Relaxed surfaces of La7AcZr6N14 (R-3)

Miller indices refer to the conventional cell with roughly a = 9.2 Å, c = 17.6 Å. A slab's termination, or an adsorbate's site, needn't be the most stable one. Unless it was free, the lattice is the bulk crystal's, which may come from another functional.

A (3-1-24) slab (5 Ac, 35 La, 70 N and 30 Zr atoms), relaxed in r2SCAN:
140
Lattice="7.919 0 0 -2.7023 21.8164 0 0 0 26.1984" pbc="T T F"
Ac 1.251 10.261 7.769
La 5.858 8.566 8.008
N 3.583 9.062 8.018
La 2.997 14.995 8.021
La 1.45 18.148 8.04
La 1.162 2.475 8.078
La -0.386 5.544 8.091
La 4.674 11.964 8.085
N 1.84 12.843 8.145
N 4.027 17.471 8.138
La -0.066 21.201 8.123
N 0.028 0.044 8.219
N 4.95 6.154 8.168
N 0.362 15.738 8.245
N 3.662 1.751 8.327
N 6.422 3.097 8.255
N 2.149 4.832 8.301
Zr 2.794 6.992 8.348
N 0.627 7.737 8.264
N -1.034 11.372 8.274
N 5.505 14.299 8.303
N -1.1 18.802 8.271
N 2.42 20.534 8.326
Zr 5.805 0.913 8.421
Zr 4.32 3.97 8.418
Zr -0.246 13.53 8.411
Zr -1.72 16.558 8.397
Zr 4.621 19.692 8.383
N 1.396 2.616 10.431
N 2.661 7.073 10.41
N 1.086 10.162 10.37
N -1.718 16.382 10.442
N 1.48 18.34 10.445
N 4.506 19.768 10.418
N 5.681 0.848 10.476
N 4.19 3.945 10.472
Zr 0.488 7.976 10.502
La 3.676 9.553 10.503
Zr -0.984 11.046 10.522
N -0.348 13.376 10.471
N 3.214 14.84 10.5
Zr 3.534 1.676 10.635
Zr 1.961 4.852 10.605
N -0.174 5.688 10.622
N 6.25 8.842 10.581
N 4.733 11.987 10.621
La 2.174 12.614 10.621
Zr 5.339 14.182 10.635
Zr 2.251 20.433 10.648
N 0.168 21.283 10.637
La 0.359 0.189 10.718
La 6.748 3.296 10.714
La 5.242 6.393 10.659
La 0.693 15.78 10.736
Ac 3.806 17.31 10.751
La -0.85 18.909 10.76
N 3.605 1.511 12.843
N 1.881 5.039 12.815
N 0.363 7.93 12.786
Zr 6.178 8.826 12.792
N -1.118 11.033 12.807
N 4.108 9.728 12.921
Zr 4.659 11.926 12.868
N 5.243 14.134 12.898
N 2.22 20.291 12.919
Zr -0.276 5.744 13.015
La 2.942 7.257 12.973
La 1.412 10.361 12.979
La 5.975 0.94 13.121
Ac 1.257 2.54 13.099
La 4.458 4.139 13.077
La -0.094 13.448 13.099
La -1.6 16.535 13.219
La 4.789 19.639 13.225
Zr 0.088 21.152 13.183
N 5.511 6.605 13.279
N 2.488 12.762 13.3
Zr 3.072 14.97 13.331
N 3.623 17.168 13.278
N 0.634 0.041 13.383
N 6.828 3.569 13.356
N 0.93 15.863 13.391
Zr 1.553 18.07 13.407
N -0.551 18.966 13.412
La 0.662 7.987 15.438
Ac 3.925 9.586 15.448
La 3.685 1.783 15.485
La 2.155 4.89 15.481
Zr 5.48 6.462 15.55
La -0.881 11.116 15.463
La 2.489 20.502 15.539
Zr 0.554 0.227 15.594
Zr 6.899 3.403 15.564
N -0.356 5.612 15.561
Zr 2.392 12.714 15.563
La 5.557 14.282 15.577
N 2.998 14.909 15.577
N 1.481 18.054 15.617
N -0.014 21.207 15.577
N 6.244 1.135 15.726
N 4.752 4.231 15.722
N 4.517 12.056 15.698
N 0.16 13.52 15.727
Zr 0.796 15.85 15.677
La 4.056 17.343 15.696
Zr -0.676 18.92 15.697
N 1.118 2.463 15.767
N 3.225 7.128 15.78
N 6.251 8.556 15.754
N 1.53 10.514 15.756
N -1.274 16.734 15.828
N 5.07 19.823 15.788
Zr 6.113 1.11 17.78
Zr 4.628 4.166 17.777
Zr 3.11 7.204 17.815
Zr 1.532 10.337 17.802
Zr 0.058 13.366 17.787
N 0.366 0.247 17.897
N 4.011 1.983 17.944
N 6.772 3.329 17.871
N 5.311 6.362 17.872
N 0.912 8.094 17.927
N 2.226 12.597 17.895
N 0.846 15.524 17.925
N -0.815 19.159 17.934
Zr 4.937 19.903 17.851
N 2.486 5.035 17.979
N -0.55 11.158 17.954
N 2.782 20.741 18.03
La 1.352 2.604 18.12
La -0.122 5.695 18.075
N 3.704 9.425 18.061
N 5.891 14.053 18.053
La 3.057 14.932 18.114
La 0.198 21.352 18.108
La 6.281 8.748 18.158
La 4.734 11.901 18.177
N 4.148 17.834 18.18
La 1.873 18.33 18.19
Ac -1.439 16.635 18.43

A (10-11) slab (4 Ac, 28 La, 56 N and 24 Zr atoms), relaxed in r2SCAN:
112
Lattice="7.919 0 0 -2.7023 14.9542 0 0 0 30.2879" pbc="T T F"
Ac 6.644 4.373 7.689
La 3.071 2.941 8.238
N 0.853 3.404 8.221
La 5.926 10.316 8.181
N 3.857 10.853 8.419
N 5.949 2.415 8.932
N 0.617 9.819 9.044
Zr 2.703 9.299 9.212
N 2.342 0.882 9.316
Zr 0.14 1.68 9.315
La 4.903 0.264 9.441
N 5.114 8.304 9.35
La -0.297 7.697 9.484
N 2.236 7.209 9.906
N 4.738 14.643 9.915
N 6.403 5.344 10.074
Zr 4.301 6.445 10.137
La 3.761 12.352 10.251
Zr -1.001 13.853 10.256
La 1.221 4.87 10.376
N 1.053 13.029 10.37
N -1.645 11.664 10.577
N 3.634 4.164 10.752
Zr 0.444 10.919 10.864
Zr 5.729 3.388 10.96
N 2.677 10.027 11.149
N 0.068 2.484 11.204
La 2.656 1.915 11.619
La 5.28 9.409 11.561
N 5.112 1.175 11.79
N -0.188 8.695 11.824
Zr 7.25 0.373 12.09
Zr 1.984 7.885 12.053
N 4.234 7.008 12.176
N -1.11 14.456 12.237
La 6.749 6.382 12.543
N 1.456 5.786 12.646
La 1.424 13.862 12.632
N 4.036 13.234 12.666
Zr 3.582 4.903 13.05
N 5.676 4.035 13.17
N 0.338 11.533 13.215
Zr -1.748 12.371 13.189
La 0.312 3.465 13.538
La 2.919 10.954 13.543
N 2.872 2.869 13.995
N 5.472 10.368 13.966
N 7.179 1.319 14.111
Zr 5.024 2.035 14.143
N 1.882 8.818 14.097
Zr -0.259 9.518 14.077
La 4.454 8.026 14.572
La 1.836 0.548 14.661
N -1.101 7.534 15.022
N 4.187 0.062 15.054
Ac 1.273 6.512 15.11
N 3.638 5.496 15.233
Ac 3.85 14 15.178
N -1.696 12.978 15.266
La 5.989 5.01 15.627
La 0.669 12.486 15.716
Zr 2.801 3.522 16.145
N 0.646 4.239 16.177
Zr 5.382 10.994 16.211
N 3.24 11.694 16.191
N 4.953 2.689 16.293
N -0.349 10.144 16.322
La 7.513 2.093 16.75
La 2.204 9.558 16.745
N 2.149 1.523 17.118
Zr -1.049 8.141 17.099
N 4.785 8.979 17.073
Zr 4.243 0.655 17.238
N 1.087 7.278 17.622
N 3.667 14.726 17.642
La 3.699 6.649 17.656
La -1.627 14.13 17.745
N 6.233 6.056 18.051
N 0.888 13.504 18.112
Zr 0.575 5.185 18.198
Zr 3.139 12.627 18.235
N 2.714 4.383 18.497
N 5.31 11.817 18.464
La 5.169 3.643 18.669
La -0.157 11.103 18.727
N -0.162 3.074 19.084
N 2.446 10.485 19.139
Zr 2.096 2.169 19.328
Zr 4.679 9.593 19.424
N 4.191 1.394 19.536
N -1.151 8.848 19.711
La 6.604 0.687 19.912
N 4.069 7.483 19.918
Zr 6.123 6.659 20.031
La 1.362 8.16 20.037
N 1.422 0.214 20.214
Zr 0.822 14.067 20.151
N 0.384 5.869 20.373
N 2.887 13.303 20.382
La 2.923 5.293 20.847
La 5.42 12.815 20.804
N 0.009 12.208 20.938
Zr -0.234 3.878 20.973
N 5.483 4.676 20.972
Zr 2.419 11.213 21.076
N 4.506 10.693 21.244
N 1.876 3.142 21.356
N 1.265 9.659 21.869
N 6.972 2.153 22.067
La 4.754 2.617 22.05
La -0.804 10.196 22.107
Ac 1.181 1.185 22.599

A (2-1-13) slab (3 Ac, 21 La, 42 N and 18 Zr atoms), relaxed in r2SCAN with the first 31 atoms held:
84
Lattice="7.919 0 0 2.6083 14.9709 0 0 0 26.4334" pbc="T T F"
Zr 5.799 8.037 11.298
N 3.636 8.903 11.544
La 9.045 9.612 11.518
N 6.378 10.218 11.724
Zr 4.259 11.157 11.827
N 4.952 13.385 12.03
N 2.139 11.995 12.085
La 7.496 12.676 12.078
Zr 2.8 14.182 12.293
N 1.019 1.375 12.422
La 3.363 0.758 12.55
N 8.532 14.805 12.61
Ac 6.568 2.33 12.819
N 7.212 4.826 13.029
La 1.854 3.902 13.089
N 4.197 3.285 13.217
Zr 5.025 5.448 13.346
N 2.873 6.245 13.608
La 8.248 6.955 13.561
N 5.686 7.635 13.553
Zr 3.566 8.474 13.812
N 9.366 9.412 13.915
La 6.699 10.019 14.121
N 4.189 10.727 14.095
Zr 2.026 11.593 14.341
La 5.217 13.087 14.628
N 2.685 13.792 14.6
N 7.749 12.382 14.657
Zr 8.407 14.581 14.915
La 1.126 1.184 15.136
N 3.636 0.476 15.161
La 6.717 3.261 7.853
N 0.899 2.704 8.157
N 3.876 4.233 8.324
La 4.932 6.261 8.278
Zr 1.786 4.574 8.501
N 7.43 5.454 8.519
N 2.303 6.902 8.661
La 3.24 9.193 8.849
Ac 6.541 10.748 8.907
Zr 8.135 7.531 8.973
N 8.887 9.652 9.017
N 5.964 8.291 9.11
La 9.921 12.396 9.48
N 4.219 11.676 9.618
N 7.134 13.165 9.633
La 5.585 0.308 9.954
Zr 5.047 13.801 9.987
N 2.901 14.602 10.014
N 3.057 0.934 10.106
Zr 1.031 1.779 10.089
N 6.661 2.872 10.184
La 4.159 3.407 10.472
N 1.653 4.187 10.533
Zr 7.249 5.029 10.812
N 5.161 5.823 10.993
N 7.996 7.206 11.019
La 2.695 6.53 11.108
N 6.418 1.818 15.439
Zr 4.309 2.763 15.385
N 2.151 3.472 15.65
La 7.427 4.25 15.592
N 4.934 4.982 15.766
Zr 2.849 5.843 15.834
N 3.574 7.937 16.03
La 5.886 7.374 16.181
N 8.596 6.398 16.337
N 6.842 10.061 16.622
N 9.807 11.409 16.613
Ac 9.199 8.963 16.734
Zr 7.637 12.106 16.718
La 4.548 10.49 16.772
N 5.51 12.905 17.085
N 8.293 14.222 17.137
Zr 3.538 0.059 17.209
La 2.907 13.495 17.221
N 1.452 0.879 17.549
N 4.201 2.314 17.688
Zr 2.079 2.967 17.665
La 6.656 1.549 17.782
N 7.908 3.841 18.07
N 2.698 5.109 18.11
La 4.946 4.597 18.278
Zr 8.668 5.698 18.273
